Relaxed structures from a DFT study of CHCC adsorbed on Ru(0001)

They can include metastable forms and reference structures, such as a clean host or a free molecule. Learned potentials proposed many of the starting structures, and made any amorphous part.

A slab (C3HRu64), relaxed in rev-vdW-DF2 with the first 32 atoms held:
68
Lattice="10.8425 0 0 -5.4212 9.3898 0 0 0 22.5" pbc="T T F"
Ru 0 1.565 6
Ru 2.711 1.565 6
Ru 5.421 1.565 6
Ru 8.132 1.565 6
Ru -1.355 3.912 6
Ru 1.355 3.912 6
Ru 4.066 3.912 6
Ru 6.777 3.912 6
Ru -2.711 6.26 6
Ru 0 6.26 6
Ru 2.711 6.26 6
Ru 5.421 6.26 6
Ru -4.066 8.607 6
Ru -1.355 8.607 6
Ru 1.355 8.607 6
Ru 4.066 8.607 6
Ru 1.355 0.783 8.138
Ru 4.066 0.783 8.138
Ru 6.777 0.783 8.138
Ru 9.487 0.783 8.138
Ru 0 3.13 8.138
Ru 2.711 3.13 8.138
Ru 5.421 3.13 8.138
Ru 8.132 3.13 8.138
Ru -1.355 5.477 8.138
Ru 1.355 5.477 8.138
Ru 4.066 5.477 8.138
Ru 6.777 5.477 8.138
Ru -2.711 7.825 8.138
Ru 0 7.825 8.138
Ru 2.711 7.825 8.138
Ru 5.421 7.825 8.138
Ru 8.145 1.561 10.246
Ru 0.003 1.56 10.274
Ru 2.719 1.568 10.277
Ru 5.433 1.565 10.274
Ru -1.344 3.908 10.266
Ru 1.364 3.915 10.273
Ru 4.066 3.911 10.255
Ru 6.79 3.917 10.269
Ru -2.704 6.254 10.267
Ru 0 6.261 10.272
Ru 2.72 6.251 10.273
Ru 5.425 6.253 10.268
Ru -4.061 8.603 10.264
Ru -1.348 8.613 10.273
Ru 1.366 8.593 10.258
Ru 4.071 8.612 10.275
Ru 1.351 0.782 12.329
Ru 4.036 0.758 12.347
Ru 2.693 3.131 12.324
Ru 0.047 3.15 12.329
Ru -1.366 5.464 12.329
Ru 1.355 5.488 12.327
Ru 4.079 5.473 12.327
Ru 6.778 5.486 12.33
Ru -2.711 7.822 12.322
Ru 0.007 7.818 12.328
Ru 2.711 7.783 12.327
Ru 5.421 7.827 12.329
Ru 6.701 0.728 12.409
Ru 9.566 0.741 12.413
Ru 5.404 3.154 12.406
Ru 8.159 3.213 12.392
C 8.336 1.569 13.703
C 5.742 1.974 14.069
C 7.119 1.951 14.113
H 5.094 1.666 14.896

A slab (C3HRu64), relaxed in rev-vdW-DF2 with the first 32 atoms held:
68
Lattice="10.8425 0 0 -5.4212 9.3898 0 0 0 22.5" pbc="T T F"
Ru 0 1.565 6
Ru 2.711 1.565 6
Ru 5.421 1.565 6
Ru 8.132 1.565 6
Ru -1.355 3.912 6
Ru 1.355 3.912 6
Ru 4.066 3.912 6
Ru 6.777 3.912 6
Ru -2.711 6.26 6
Ru 0 6.26 6
Ru 2.711 6.26 6
Ru 5.421 6.26 6
Ru -4.066 8.607 6
Ru -1.355 8.607 6
Ru 1.355 8.607 6
Ru 4.066 8.607 6
Ru 1.355 0.783 8.138
Ru 4.066 0.783 8.138
Ru 6.777 0.783 8.138
Ru 9.487 0.783 8.138
Ru 0 3.13 8.138
Ru 2.711 3.13 8.138
Ru 5.421 3.13 8.138
Ru 8.132 3.13 8.138
Ru -1.355 5.477 8.138
Ru 1.355 5.477 8.138
Ru 4.066 5.477 8.138
Ru 6.777 5.477 8.138
Ru -2.711 7.825 8.138
Ru 0 7.825 8.138
Ru 2.711 7.825 8.138
Ru 5.421 7.825 8.138
Ru 5.431 1.566 10.246
Ru 0.011 1.555 10.272
Ru 2.712 1.573 10.257
Ru 8.138 1.57 10.268
Ru -1.342 3.908 10.272
Ru 1.358 3.912 10.273
Ru 4.081 3.905 10.272
Ru 6.776 3.91 10.273
Ru 0.004 6.25 10.256
Ru -2.699 6.255 10.277
Ru 2.716 6.253 10.267
Ru 5.427 6.255 10.264
Ru -4.05 8.602 10.273
Ru -1.344 8.606 10.272
Ru 1.37 8.605 10.27
Ru 4.07 8.605 10.267
Ru 1.36 0.786 12.328
Ru 9.474 0.777 12.326
Ru 0.008 3.116 12.33
Ru 2.684 3.145 12.325
Ru 8.176 3.158 12.326
Ru -1.355 5.455 12.325
Ru 1.362 5.489 12.325
Ru 4.074 5.473 12.331
Ru 6.773 5.476 12.331
Ru -2.745 7.803 12.348
Ru 2.718 7.813 12.326
Ru 5.423 7.821 12.322
Ru 3.983 0.739 12.412
Ru 6.867 0.762 12.394
Ru 5.427 3.213 12.417
Ru 0.02 7.791 12.408
C 5.538 1.733 13.708
C 5.248 0.488 14.112
C -0.842 8.674 14.067
H -1.428 8.266 14.896

A slab (C3HRu64), relaxed in rev-vdW-DF2 with the first 32 atoms held:
68
Lattice="10.8425 0 0 -5.4212 9.3898 0 0 0 22.5" pbc="T T F"
Ru 0 1.565 6
Ru 2.711 1.565 6
Ru 5.421 1.565 6
Ru 8.132 1.565 6
Ru -1.355 3.912 6
Ru 1.355 3.912 6
Ru 4.066 3.912 6
Ru 6.777 3.912 6
Ru -2.711 6.26 6
Ru 0 6.26 6
Ru 2.711 6.26 6
Ru 5.421 6.26 6
Ru -4.066 8.607 6
Ru -1.355 8.607 6
Ru 1.355 8.607 6
Ru 4.066 8.607 6
Ru 1.355 0.783 8.138
Ru 4.066 0.783 8.138
Ru 6.777 0.783 8.138
Ru 9.487 0.783 8.138
Ru 0 3.13 8.138
Ru 2.711 3.13 8.138
Ru 5.421 3.13 8.138
Ru 8.132 3.13 8.138
Ru -1.355 5.477 8.138
Ru 1.355 5.477 8.138
Ru 4.066 5.477 8.138
Ru 6.777 5.477 8.138
Ru -2.711 7.825 8.138
Ru 0 7.825 8.138
Ru 2.711 7.825 8.138
Ru 5.421 7.825 8.138
Ru 6.799 3.921 10.24
Ru -4.06 8.595 10.236
Ru 0.015 1.554 10.277
Ru 2.711 1.558 10.257
Ru 5.426 1.561 10.28
Ru 8.134 1.566 10.271
Ru -1.349 3.909 10.278
Ru 1.353 3.911 10.261
Ru 4.079 3.916 10.271
Ru 2.719 6.246 10.273
Ru -2.703 6.254 10.273
Ru 0.011 6.258 10.276
Ru 5.424 6.251 10.275
Ru -1.356 8.598 10.257
Ru 1.356 8.607 10.271
Ru 4.074 8.601 10.262
Ru 6.813 0.756 12.339
Ru 9.469 0.77 12.324
Ru -0.027 3.14 12.334
Ru 8.13 3.131 12.322
Ru -1.355 5.492 12.333
Ru 1.354 5.481 12.331
Ru 4.062 5.521 12.343
Ru 6.782 5.483 12.325
Ru -2.718 7.807 12.319
Ru -0.008 7.84 12.326
Ru 2.713 7.821 12.326
Ru 5.421 7.84 12.324
Ru 1.306 0.772 12.408
Ru 4.091 0.769 12.401
Ru 2.679 3.144 12.425
Ru 5.47 3.135 12.402
C 4.338 2.429 13.831
C 1.764 1.814 14.104
C 3.15 1.897 14.12
H 1.138 2.107 14.953

A slab (C3HRu64), relaxed in rev-vdW-DF2 with the first 32 atoms held:
68
Lattice="10.8425 0 0 -5.4212 9.3898 0 0 0 22.5" pbc="T T F"
Ru 0 1.565 6
Ru 2.711 1.565 6
Ru 5.421 1.565 6
Ru 8.132 1.565 6
Ru -1.355 3.912 6
Ru 1.355 3.912 6
Ru 4.066 3.912 6
Ru 6.777 3.912 6
Ru -2.711 6.26 6
Ru 0 6.26 6
Ru 2.711 6.26 6
Ru 5.421 6.26 6
Ru -4.066 8.607 6
Ru -1.355 8.607 6
Ru 1.355 8.607 6
Ru 4.066 8.607 6
Ru 1.355 0.783 8.138
Ru 4.066 0.783 8.138
Ru 6.777 0.783 8.138
Ru 9.487 0.783 8.138
Ru 0 3.13 8.138
Ru 2.711 3.13 8.138
Ru 5.421 3.13 8.138
Ru 8.132 3.13 8.138
Ru -1.355 5.477 8.138
Ru 1.355 5.477 8.138
Ru 4.066 5.477 8.138
Ru 6.777 5.477 8.138
Ru -2.711 7.825 8.138
Ru 0 7.825 8.138
Ru 2.711 7.825 8.138
Ru 5.421 7.825 8.138
Ru 0.014 1.561 10.246
Ru 2.714 1.559 10.274
Ru 5.43 1.568 10.277
Ru 8.144 1.565 10.273
Ru -1.342 3.917 10.27
Ru 1.367 3.908 10.266
Ru 4.075 3.916 10.273
Ru 6.777 3.91 10.255
Ru -2.707 6.253 10.268
Ru 0.007 6.254 10.268
Ru 2.71 6.261 10.272
Ru 5.431 6.251 10.273
Ru -4.061 8.612 10.275
Ru -1.35 8.603 10.264
Ru 1.363 8.613 10.273
Ru 4.077 8.593 10.258
Ru 4.062 0.782 12.33
Ru 6.748 0.758 12.347
Ru 2.758 3.15 12.329
Ru 5.404 3.13 12.324
Ru -1.353 5.487 12.331
Ru 1.345 5.463 12.329
Ru 4.066 5.489 12.327
Ru 6.79 5.472 12.327
Ru -2.711 7.827 12.329
Ru 0 7.822 12.322
Ru 2.717 7.818 12.328
Ru 5.422 7.783 12.327
Ru 1.436 0.742 12.413
Ru 9.412 0.728 12.409
Ru 0.026 3.211 12.393
Ru 8.115 3.155 12.405
C 0.205 1.565 13.704
C -1.011 1.951 14.112
C 8.454 1.973 14.068
H 7.805 1.666 14.894

A slab (C3HRu64), relaxed in rev-vdW-DF2 with the first 32 atoms held:
68
Lattice="10.8425 0 0 -5.4212 9.3898 0 0 0 22.5" pbc="T T F"
Ru 0 1.565 6
Ru 2.711 1.565 6
Ru 5.421 1.565 6
Ru 8.132 1.565 6
Ru -1.355 3.912 6
Ru 1.355 3.912 6
Ru 4.066 3.912 6
Ru 6.777 3.912 6
Ru -2.711 6.26 6
Ru 0 6.26 6
Ru 2.711 6.26 6
Ru 5.421 6.26 6
Ru -4.066 8.607 6
Ru -1.355 8.607 6
Ru 1.355 8.607 6
Ru 4.066 8.607 6
Ru 1.355 0.783 8.138
Ru 4.066 0.783 8.138
Ru 6.777 0.783 8.138
Ru 9.487 0.783 8.138
Ru 0 3.13 8.138
Ru 2.711 3.13 8.138
Ru 5.421 3.13 8.138
Ru 8.132 3.13 8.138
Ru -1.355 5.477 8.138
Ru 1.355 5.477 8.138
Ru 4.066 5.477 8.138
Ru 6.777 5.477 8.138
Ru -2.711 7.825 8.138
Ru 0 7.825 8.138
Ru 2.711 7.825 8.138
Ru 5.421 7.825 8.138
Ru -1.345 8.598 10.246
Ru 0.002 1.565 10.254
Ru 2.717 1.555 10.274
Ru 5.439 1.562 10.258
Ru 8.145 1.561 10.273
Ru -1.353 3.903 10.273
Ru 1.357 3.903 10.277
Ru 4.065 3.903 10.273
Ru 6.776 3.912 10.272
Ru -2.701 6.252 10.266
Ru 0.007 6.26 10.274
Ru 2.717 6.258 10.264
Ru 5.43 6.257 10.267
Ru -4.063 8.594 10.269
Ru 1.354 8.601 10.275
Ru 4.074 8.607 10.268
Ru 6.814 0.803 12.327
Ru 9.499 0.773 12.327
Ru -0.009 3.144 12.324
Ru 5.431 3.127 12.328
Ru 8.122 3.124 12.327
Ru 2.718 3.168 12.347
Ru -1.349 5.426 12.329
Ru 1.354 5.481 12.329
Ru 4.069 5.479 12.322
Ru 6.784 5.493 12.329
Ru 2.709 7.824 12.329
Ru 5.415 7.819 12.331
Ru 1.327 0.785 12.406
Ru 4.075 0.876 12.412
Ru -2.769 7.759 12.392
Ru 0.077 7.776 12.413
C -1.256 8.422 13.703
C 2.513 1.073 14.073
C -2.194 9.286 14.114
H 2.446 1.783 14.902
